Relaxed crystal structures

Pd2InO4 (I41/a), relaxed in r2SCAN:
{"group": "I4_1/a", "origin": 2, "cell": {"a": 5.64, "c": 9.983}, "sites": [["Pd", "8c", 0, 0, 0], ["In", "4b", 0, 0.25, 0.625], ["O", "16f", 0.1692, 0.0653, 0.827]]}

LaPd2O4 (I41/a), no spin, relaxed in r2SCAN:
{"group": "I4_1/a", "origin": 2, "cell": {"a": 5.931, "c": 10.313}, "sites": [["Pd", "8c", 0, 0, 0], ["La", "4b", 0, 0.25, 0.625], ["O", "16f", 0.1493, 0.0436, 0.8265]]}
